Relaxed surfaces of SbGaLi4Zn2S8 (C2)

Miller indices refer to the conventional cell with roughly a = 7.9 Å, b = 10.6 Å, c = 7.9 Å, beta = 90.1°. A slab's termination, or an adsorbate's site, needn't be the most stable one. Unless it was free, the lattice is the bulk crystal's, which may come from another functional.

A (021) slab (3 Ga, 12 Li, 24 S, 3 Sb and 6 Zn atoms), relaxed in r2SCAN+rVV10 with the first 16 atoms held:
48
Lattice="7.8998 0 0 3.9496 9.4758 0 0 0 26.3905" pbc="T T F"
S 6.011 5.438 11.513
S 9.789 5.469 11.534
Li 2.081 3.128 11.587
Zn 5.78 3.184 11.616
S 7.855 2.348 12.518
Li 3.95 0.008 12.585
Sb 3.95 9.464 12.615
S 3.985 2.37 12.734
Zn 10.02 6.241 13.655
Li 5.819 6.289 13.695
S 9.938 8.65 13.732
S 5.86 8.746 13.796
Ga 3.95 3.246 14.835
S 3.914 5.522 14.835
S 7.944 5.73 14.772
Li 7.9 3.218 14.877
S 5.012 8.417 7.236
S 10.8 8.339 7.27
Li 5.955 6.258 7.479
Zn 10.104 6.273 7.841
Sb 3.982 2.608 7.983
S 4.063 5.04 8.211
S 8.054 5.472 8.269
Li 7.95 3.126 8.651
Zn 5.844 9.188 9.292
Li 9.837 9.272 9.344
S 2.067 2.074 9.387
S 5.874 2.186 9.453
S 7.789 8.478 10.316
Li 3.971 6.008 10.51
Ga 7.893 6.212 10.49
S 3.915 8.531 10.481
Li 5.994 0.086 15.838
Zn 1.847 0.29 15.927
S 5.901 2.451 15.987
S 2.121 2.571 16.027
S 7.839 8.96 16.696
Li 3.801 6.581 16.998
Sb 7.889 6.601 17.041
S 3.967 9.174 17.171
Ga 7.297 1.727 17.727
Li 3.912 1.816 17.715
S 5.887 6.163 18.168
S 9.745 6.172 18.305
Li 1.997 3.808 18.522
Zn 5.756 4.039 19.044
S 7.775 2.98 19.364
S 3.906 3.088 19.574

A (001) slab (2 Ga, 8 Li, 16 S, 2 Sb and 4 Zn atoms), relaxed in r2SCAN+rVV10 with the first 16 atoms held:
32
Lattice="6.5749 0 0 -1.8291 6.3154 0 0 0 28.2301" pbc="T T F"
S 4.719 3.945 11.043
Li 2.361 3.166 11.101
Sb -1.812 6.302 11.101
S 2.269 0.685 11.158
S 5.454 0.786 13.011
Li -0.809 3.21 13.143
S 1.435 3.907 13.149
Zn 1.408 6.171 13.206
S 2.308 0.843 15.024
Ga 2.423 3.12 15.043
Li -1.739 6.248 15.043
S 4.578 3.864 15.061
Zn -0.79 3.246 16.88
S 1.392 3.85 16.937
Li 1.437 6.199 16.943
S 5.508 0.857 17.075
S 2.32 0.812 6.949
S 4.607 3.809 7.125
Li -1.679 6.222 7.223
Ga 2.689 2.815 7.607
Li 1.402 6.239 8.925
Zn -0.786 3.24 8.972
S 1.39 3.895 9.069
S 5.504 0.862 9.195
S 4.677 3.938 18.909
S 2.261 0.722 19.041
Sb -1.816 6.291 18.979
Li 2.255 3.191 19.108
Zn 1.62 5.764 20.571
S 5.441 0.674 20.899
Li -0.748 3.151 20.935
S 1.436 3.753 21.243

A (100) slab (5 Ga, 20 Li, 40 S, 5 Sb and 10 Zn atoms), relaxed in r2SCAN+rVV10 with the first 28 atoms held:
80
Lattice="7.8844 0 0 0 10.5124 0 0 0 34.2013" pbc="T T F"
S 2.048 4.056 13.186
S 5.974 9.144 13.195
Zn 2.105 2.675 14.981
Li 5.842 2.681 15.02
S 3.961 6.595 15.04
S 0.058 1.403 15.062
S 3.924 1.338 15.212
S 7.827 6.659 15.19
Li 2.042 7.937 15.232
Zn 5.779 7.931 15.271
Ga 3.942 0.062 17.101
S 1.91 3.888 17.056
S 5.974 3.888 17.145
Sb 0 5.278 17.101
Li 3.942 5.368 17.101
S 2.048 9.312 17.136
S 5.836 9.312 17.065
Li 0 10.498 17.101
Zn 2.105 7.931 18.93
S 3.96 1.338 18.99
S 0.057 6.659 19.012
Li 5.842 7.937 18.97
S 7.827 1.403 19.14
Li 2.042 2.681 19.181
Zn 5.779 2.675 19.221
S 3.923 6.595 19.162
S 5.836 4.056 21.015
S 1.91 9.144 21.006
S 3.882 6.397 7.027
S 7.73 6.6 7.349
Li 2.075 7.665 7.436
Zn 5.568 7.478 7.741
S 1.822 3.735 9.044
Li 3.826 5.226 9.047
S 5.884 9.362 9.053
S 5.932 3.776 9.187
Sb 7.871 5.122 9.161
S 2.036 9.301 9.221
Li 0.038 0.105 9.303
Ga 3.977 10.227 9.709
Zn 1.993 7.788 11.024
S 0.014 6.56 11.104
Li 5.902 7.886 11.06
S 3.956 1.359 11.156
Li 2.012 2.769 11.215
S 3.914 6.595 11.213
S 7.83 1.432 11.288
Zn 5.817 2.761 11.267
S 5.807 4.055 13.124
Ga 3.93 5.341 13.129
S 1.903 9.118 13.07
Sb 0.006 0.013 13.166
Li 3.93 0.081 13.216
Li 7.871 5.227 13.151
Sb 7.878 0.013 21.036
Li 3.955 0.081 20.985
S 2.077 4.055 21.078
Li 0.013 5.227 21.05
Ga 3.954 5.341 21.073
S 5.981 9.118 21.132
S 0.054 1.432 22.913
Zn 2.067 2.761 22.934
S 3.928 1.359 23.045
Li 5.872 2.769 22.986
S 3.97 6.595 22.988
S 7.87 6.56 23.098
Li 1.982 7.886 23.142
Zn 5.892 7.788 23.177
Ga 3.907 10.227 24.492
Li 7.846 0.105 24.898
S 1.952 3.776 25.015
Sb 0.013 5.122 25.041
S 5.848 9.301 24.98
S 2 9.362 25.148
S 6.062 3.735 25.157
Li 4.058 5.226 25.154
Zn 2.316 7.478 26.46
Li 5.809 7.665 26.765
S 0.154 6.6 26.852
S 4.002 6.397 27.174
